Relaxed structures: Fm-3m Cs2PtCl6(111) on Fm-3m Rb2PtCl6(111)

1 cell of Cs2PtCl6(111) on 1 of Rb2PtCl6(111), with [01-1] along [10-1]; the film is strained by −3.1% and −3.1% in the plane and +2.0% along its normal. The learned potential PET-MAD placed the film on the substrate, for up to three pairs of terminations. DFT then relaxed up to 6 Å on each side of the interface, with the rest of the substrate held and the rest of the film rigid, and the same atoms of each slab alone.

The interface (48 Cl, 8 Cs, 8 Pt and 8 Rb atoms), relaxed in r2SCAN+rVV10:
72
Lattice="6.9548 0 0 -3.4774 6.0231 0 0 0 57.6" pbc="T T F"
Cl 1.659 0.958 6.917
Cl 5.301 0.956 6.917
Cl 3.479 4.114 6.915
Rb 0.005 4.013 7.02
Pt 0.004 0.002 8.258
Cl 0.001 1.897 9.628
Cl -1.833 5.077 9.627
Cl 1.839 5.073 9.626
Rb 3.481 2.01 9.726
Rb 0 0 12.568
Cl 3.477 0.103 12.641
Cl 1.828 2.96 12.641
Cl 5.127 2.96 12.641
Pt 3.477 2.008 13.988
Cl 1.828 1.055 15.335
Cl 5.127 1.055 15.335
Cl 3.477 3.913 15.335
Rb 0 4.015 15.408
Rb 3.477 2.008 18.247
Cl 0 2.111 18.32
Cl -1.65 4.968 18.32
Cl 1.65 4.968 18.32
Pt 0 4.015 19.667
Cl -1.65 3.063 21.013
Cl 1.65 3.063 21.013
Cl 0 5.92 21.013
Rb 0 0 21.086
Rb -0.001 4.011 23.94
Cl 1.653 0.955 24.028
Cl 5.305 0.952 24.015
Cl 3.48 4.122 24.023
Pt 6.953 0.001 25.37
Cl -0.009 1.915 26.709
Cl -1.826 5.067 26.713
Cl 1.812 5.062 26.701
Rb 3.47 2.003 26.837
Cs 3.466 6.016 29.724
Cl 1.831 2.945 29.843
Cl 3.467 0.115 29.851
Cl 5.106 2.949 29.85
Pt 3.466 2.004 31.22
Cl 1.821 1.054 32.581
Cl 5.106 1.058 32.589
Cl 3.46 3.903 32.582
Cs -0.017 4.012 32.751
Cs 3.448 2.005 35.685
Cl -0.028 2.119 35.84
Cl -1.673 4.961 35.84
Cl 1.608 4.959 35.839
Pt -0.031 4.014 37.205
Cl -1.668 3.065 38.572
Cl 1.608 3.063 38.567
Cl -0.032 5.91 38.569
Cs 3.445 6.019 38.724
Cs -0.029 4.013 41.665
Cl 1.608 0.944 41.819
Cl 5.282 0.945 41.82
Cl 3.45 4.127 41.82
Pt 3.446 6.021 43.185
Cl -0.032 1.894 44.549
Cl -1.87 5.071 44.547
Cl 1.81 5.073 44.552
Cs 3.445 2.004 44.704
Cs 6.923 0.004 47.615
Cl 3.447 0.112 47.838
Cl 1.802 2.959 47.835
Cl 5.09 2.959 47.832
Pt 3.448 2.013 49.2
Cl 1.8 1.061 50.555
Cl 5.094 1.062 50.554
Cl 3.45 3.917 50.552
Cs -0.026 4.022 50.685

The strained slab of Fm-3m Cs2PtCl6(111) alone (24 Cl, 8 Cs and 4 Pt atoms), relaxed in r2SCAN+rVV10:
36
Lattice="6.9548 0 0 -3.4774 6.0231 0 0 0 34.56" pbc="T T F"
Cs 6.932 0.006 6.816
Cl 3.453 0.115 6.948
Cl 1.807 2.966 6.948
Cl 5.1 2.965 6.951
Pt 3.452 2.015 8.299
Cl 1.807 1.065 9.663
Cl 5.096 1.064 9.665
Cl 3.452 3.913 9.665
Cs -0.026 4.022 9.862
Cs 3.448 2.005 12.77
Cl -0.028 2.119 12.925
Cl -1.673 4.961 12.926
Cl 1.608 4.959 12.924
Pt -0.031 4.014 14.29
Cl -1.668 3.065 15.657
Cl 1.608 3.063 15.653
Cl -0.032 5.91 15.654
Cs 3.445 6.019 15.809
Cs -0.029 4.013 18.75
Cl 1.608 0.944 18.904
Cl 5.282 0.945 18.906
Cl 3.45 4.127 18.906
Pt 3.446 6.021 20.27
Cl -0.032 1.894 21.634
Cl -1.87 5.071 21.633
Cl 1.81 5.073 21.637
Cs 3.445 2.004 21.79
Cs 6.923 0.004 24.7
Cl 3.447 0.112 24.923
Cl 1.802 2.959 24.92
Cl 5.09 2.959 24.917
Pt 3.448 2.013 26.285
Cl 1.8 1.061 27.64
Cl 5.094 1.062 27.64
Cl 3.45 3.917 27.637
Cs -0.026 4.022 27.771
